Relaxed structures: I4/mcm Fe2B(001) on P42/nmc HfO2(001)

1 cell of Fe2B(001) on 2 of HfO2(001), with [100] along [110]; the film is strained by −0.8% and −0.8% in the plane and +0.9% along its normal. The learned potential PET-MAD placed the film on the substrate, for up to three pairs of terminations. DFT then relaxed up to 6 Å on each side of the interface, with the rest of the substrate held and the rest of the film rigid, and the same atoms of each slab alone.

The interface (12 B, 24 Fe, 14 Hf and 28 O atoms), relaxed in r2SCAN+rVV10:
78
Lattice="3.5642 3.5642 0 -3.5642 3.5642 0 0 0 44.8" pbc="T T F"
O -1.809 3.572 7.125
O 1.755 3.572 7.125
Hf 1.76 1.789 8.07
Hf 1.76 5.354 8.07
O -0.022 1.791 9.003
O -0.022 5.355 9.003
O -1.803 3.571 9.735
O 1.761 3.571 9.735
Hf -0.024 3.565 10.708
Hf 3.541 3.565 10.708
O -0.004 1.783 11.706
O -0.004 5.347 11.706
O -1.78 3.564 12.304
O 1.784 3.564 12.304
Hf -1.782 1.782 13.318
Hf 1.782 1.782 13.318
O 0 1.782 14.356
O 0 5.346 14.356
O -1.782 3.564 14.855
O 1.782 3.564 14.855
Hf 0 0 15.894
Hf 0 3.564 15.894
O 0 1.782 16.932
O 0 5.346 16.932
O -1.782 3.564 17.432
O 1.782 3.564 17.432
Hf -1.782 1.782 18.47
Hf 1.782 1.782 18.47
O 0.007 1.861 19.515
O -0.005 5.272 19.553
O -1.829 3.549 19.929
O 1.825 3.569 20.006
Hf 0.023 7.099 21.019
Hf -0.015 3.562 21.06
O -0.119 1.684 22.093
O -0.049 5.442 22.21
O -1.684 3.608 22.389
O 1.56 3.545 22.616
Hf 1.707 5.412 23.532
Hf 1.611 1.73 23.581
O -0.122 2.416 24.552
O -2.738 3.473 24.586
Fe 1.071 3.599 25.939
Fe -0.273 5.774 25.86
Fe -1.331 3.58 26.035
Fe -0.268 1.072 26.051
B 1.577 1.752 27.11
B 1.576 5.315 27.132
Fe -0.191 2.352 28.11
Fe -2.592 3.519 28.109
Fe 2.17 3.514 28.104
Fe -0.202 4.724 28.102
B 1.577 1.731 29.149
B 1.589 5.306 29.141
Fe -0.204 1.143 30.233
Fe -1.39 3.521 30.233
Fe 0.991 3.522 30.232
Fe -0.2 5.889 30.23
B 1.579 1.74 31.296
B 1.579 5.304 31.296
Fe -0.203 2.331 32.362
Fe -2.576 3.522 32.362
Fe 2.171 3.522 32.362
Fe -0.203 4.712 32.362
B 1.579 1.74 33.428
B 1.579 5.304 33.428
Fe -0.203 1.148 34.493
Fe -1.393 3.522 34.493
Fe 0.988 3.522 34.493
Fe -0.203 5.895 34.493
B 1.579 1.74 35.559
B 1.579 5.304 35.559
Fe -0.203 2.331 36.625
Fe -2.576 3.522 36.625
Fe 2.171 3.522 36.625
Fe -0.203 4.712 36.625
B 1.579 1.74 37.69
B 1.579 5.304 37.69

The strained slab of I4/mcm Fe2B(001) alone (12 B and 24 Fe atoms), relaxed in r2SCAN+rVV10:
36
Lattice="3.5642 3.5642 0 -3.5642 3.5642 0 0 0 25.6" pbc="T T F"
Fe -0.14 1.161 6.946
Fe -1.381 3.485 6.946
Fe 1.101 3.484 6.946
Fe -0.14 5.808 6.946
B 1.642 1.702 8.022
B 1.642 5.266 8.022
Fe -0.14 2.294 9.072
Fe -2.514 3.484 9.072
Fe 2.234 3.484 9.072
Fe -0.14 4.675 9.072
B 1.642 1.702 10.125
B 1.642 5.266 10.125
Fe -0.14 1.11 11.201
Fe -1.33 3.484 11.202
Fe 1.05 3.484 11.202
Fe -0.14 5.859 11.202
B 1.642 1.702 12.267
B 1.642 5.266 12.267
Fe -0.14 2.294 13.333
Fe -2.514 3.484 13.333
Fe 2.233 3.484 13.333
Fe -0.14 4.675 13.333
B 1.642 1.702 14.399
B 1.642 5.266 14.399
Fe -0.14 1.111 15.464
Fe -1.331 3.484 15.464
Fe 1.05 3.484 15.464
Fe -0.14 5.858 15.464
B 1.642 1.702 16.53
B 1.642 5.266 16.53
Fe -0.14 2.294 17.596
Fe -2.514 3.484 17.596
Fe 2.233 3.484 17.596
Fe -0.14 4.675 17.596
B 1.642 1.702 18.661
B 1.642 5.266 18.661

The interface (12 B, 24 Fe, 14 Hf and 28 O atoms), relaxed in r2SCAN+rVV10:
78
Lattice="3.5642 3.5642 0 -3.5642 3.5642 0 0 0 43.2" pbc="T T F"
O -1.809 3.572 6.662
O 1.755 3.572 6.662
Hf 1.76 1.789 7.607
Hf 1.76 5.354 7.607
O -0.022 1.791 8.54
O -0.022 5.355 8.54
O -1.803 3.571 9.272
O 1.761 3.571 9.272
Hf -0.024 3.565 10.245
Hf 3.541 3.565 10.245
O -0.004 1.783 11.243
O -0.004 5.347 11.243
O -1.78 3.564 11.841
O 1.784 3.564 11.841
Hf -1.782 1.782 12.855
Hf 1.782 1.782 12.855
O 0 1.782 13.893
O 0 5.346 13.893
O -1.782 3.564 14.393
O 1.782 3.564 14.393
Hf 0 0 15.431
Hf 0 3.564 15.431
O 0 1.782 16.469
O 0 5.346 16.469
O -1.782 3.564 16.969
O 1.782 3.564 16.969
Hf -1.782 1.782 18.007
Hf 1.782 1.782 18.007
O 0.001 1.719 19.053
O 0.01 5.399 19.091
O -1.728 3.571 19.478
O 1.762 3.557 19.547
Hf -3.524 3.53 20.586
Hf 0 3.542 20.576
O 0.123 1.804 21.621
O 0.077 5.252 21.755
O -1.834 3.475 21.935
O 1.954 3.511 22.129
Hf -1.597 1.76 23.11
Hf -1.638 5.247 23.084
O -0.382 3.497 23.761
O 0.158 0.813 23.855
B -3.306 3.341 24.831
B 0.484 3.485 24.872
Fe 0.943 5.229 25.736
Fe 2.145 2.777 25.779
Fe -1.404 3.941 25.838
Fe -0.196 1.609 25.86
B 0.401 3.414 26.804
B -3.186 3.401 26.859
Fe 0.997 1.628 27.933
Fe -1.384 2.796 27.927
Fe 2.161 3.979 27.918
Fe -0.182 5.172 27.913
B -3.175 3.394 28.99
B 0.391 3.398 29.023
Fe -0.202 1.613 30.056
Fe 2.172 2.804 30.056
Fe -1.392 3.987 30.056
Fe 0.981 5.178 30.056
B -3.174 3.395 31.121
B 0.39 3.395 31.121
Fe 0.981 1.613 32.187
Fe -1.392 2.804 32.187
Fe 2.172 3.987 32.187
Fe -0.202 5.178 32.187
B -3.174 3.395 33.253
B 0.39 3.395 33.253
Fe -0.202 1.613 34.318
Fe 2.172 2.804 34.318
Fe -1.392 3.987 34.318
Fe 0.981 5.178 34.318
B -3.174 3.395 35.384
B 0.39 3.395 35.384
Fe 0.981 1.613 36.45
Fe -1.392 2.804 36.45
Fe 2.172 3.987 36.45
Fe -0.202 5.178 36.45

The strained slab of I4/mcm Fe2B(001) alone (12 B and 24 Fe atoms), relaxed in r2SCAN+rVV10:
36
Lattice="3.5642 3.5642 0 -3.5642 3.5642 0 0 0 25.6" pbc="T T F"
B -3.108 3.357 7.28
B 0.456 3.357 7.28
Fe -0.122 1.575 7.971
Fe 2.238 2.779 7.971
Fe -1.326 3.935 7.971
Fe 1.034 5.139 7.971
B -3.108 3.357 9.132
B 0.456 3.357 9.131
Fe 1.052 1.575 10.135
Fe -1.326 2.762 10.135
Fe 2.238 3.953 10.135
Fe -0.14 5.139 10.135
B -3.108 3.357 11.199
B 0.456 3.357 11.199
Fe -0.135 1.575 12.267
Fe 2.238 2.766 12.267
Fe -1.326 3.949 12.267
Fe 1.048 5.14 12.267
B -3.108 3.357 13.333
B 0.456 3.357 13.333
Fe 1.048 1.575 14.399
Fe -1.326 2.766 14.399
Fe 2.238 3.949 14.399
Fe -0.136 5.14 14.399
B -3.108 3.357 15.464
B 0.456 3.357 15.464
Fe -0.135 1.575 16.53
Fe 2.238 2.766 16.53
Fe -1.326 3.949 16.53
Fe 1.048 5.14 16.53
B -3.108 3.357 17.596
B 0.456 3.357 17.596
Fe 1.048 1.575 18.661
Fe -1.326 2.766 18.661
Fe 2.238 3.949 18.661
Fe -0.136 5.14 18.661

The interface (12 B, 24 Fe, 14 Hf and 28 O atoms), relaxed in r2SCAN+rVV10:
78
Lattice="3.5642 3.5642 0 -3.5642 3.5642 0 0 0 44.8" pbc="T T F"
O -1.809 3.572 6.954
O 1.755 3.572 6.954
Hf 1.76 1.789 7.898
Hf 1.76 5.354 7.898
O -0.022 1.791 8.831
O -0.022 5.355 8.831
O -1.803 3.571 9.563
O 1.761 3.571 9.563
Hf -0.024 3.565 10.536
Hf 3.541 3.565 10.536
O -0.004 1.783 11.534
O -0.004 5.347 11.534
O -1.78 3.564 12.132
O 1.784 3.564 12.132
Hf -1.782 1.782 13.146
Hf 1.782 1.782 13.146
O 0 1.782 14.184
O 0 5.346 14.184
O -1.782 3.564 14.684
O 1.782 3.564 14.684
Hf 0 0 15.722
Hf 0 3.564 15.722
O 0 1.782 16.76
O 0 5.346 16.76
O -1.782 3.564 17.26
O 1.782 3.564 17.26
Hf -1.782 1.782 18.298
Hf 1.782 1.782 18.298
O -0.009 1.886 19.277
O 0.014 5.308 19.354
O 1.815 3.537 19.834
O -1.847 3.629 19.931
Hf 0.028 3.478 20.816
Hf -0.04 7.047 20.973
O -0.461 1.762 21.755
O -0.08 5.207 21.959
O 1.668 3.34 22.473
O -2.178 3.579 22.671
Hf 1.647 5.224 23.379
Hf -1.638 5.239 23.647
O -0.062 1.691 24.309
O 0.064 4.549 24.464
B -0.495 0.733 25.309
Fe -1.133 2.712 26.149
Fe 1.208 3.875 26.055
Fe -0.024 6.054 26.091
Fe 1.231 1.416 26.37
B -0.602 0.779 27.125
B -0.571 4.359 27.375
Fe 0.008 2.531 28.287
Fe 2.405 2.619 28.301
Fe 1.251 4.926 28.277
Fe -2.414 3.733 28.353
B -0.577 4.359 29.306
B -0.583 0.795 29.476
Fe 1.222 1.394 30.44
Fe -1.168 2.591 30.434
Fe 1.184 3.768 30.43
Fe 0.018 6.117 30.441
B -0.58 0.786 31.502
B -0.58 4.351 31.502
Fe 0.011 2.569 32.567
Fe 2.393 2.569 32.567
Fe -2.362 3.759 32.567
Fe 1.202 4.942 32.567
B -0.58 0.786 33.633
B -0.58 4.351 33.633
Fe 1.202 1.378 34.699
Fe -1.172 2.569 34.699
Fe 1.202 3.759 34.699
Fe 0.011 6.133 34.699
B -0.58 0.786 35.764
B -0.58 4.351 35.764
Fe 0.011 2.569 36.83
Fe 2.393 2.569 36.83
Fe -2.362 3.759 36.83
Fe 1.202 4.942 36.83
B -0.58 4.351 37.896

The strained slab of I4/mcm Fe2B(001) alone (12 B and 24 Fe atoms), relaxed in r2SCAN+rVV10:
36
Lattice="3.5642 3.5642 0 -3.5642 3.5642 0 0 0 25.92" pbc="T T F"
B 2.907 3.988 6.905
Fe -1.214 2.234 7.622
Fe 1.096 3.431 7.622
Fe -2.411 4.544 7.622
Fe -0.101 5.741 7.622
B 2.907 3.988 8.727
B -0.658 3.988 8.765
Fe -0.063 2.194 9.765
Fe -2.451 3.393 9.765
Fe 1.136 4.582 9.765
Fe -1.252 5.781 9.765
B -0.657 3.988 10.778
B 2.907 3.988 10.849
Fe -1.25 2.213 11.893
Fe 1.117 3.395 11.893
Fe -2.432 4.58 11.893
Fe -0.065 5.762 11.893
B -0.658 3.988 12.96
B 2.907 3.988 12.96
Fe -0.066 2.205 14.026
Fe -2.44 3.396 14.026
Fe 1.125 4.579 14.026
Fe -1.249 5.77 14.026
B -0.658 3.988 15.091
B 2.907 3.988 15.091
Fe -1.249 2.205 16.157
Fe 1.124 3.396 16.157
Fe -2.44 4.579 16.157
Fe -0.066 5.77 16.157
B -0.658 3.988 17.223
B 2.907 3.988 17.223
Fe -0.066 2.205 18.288
Fe -2.44 3.396 18.288
Fe 1.125 4.579 18.288
Fe -1.249 5.77 18.288
B -0.658 3.988 19.354
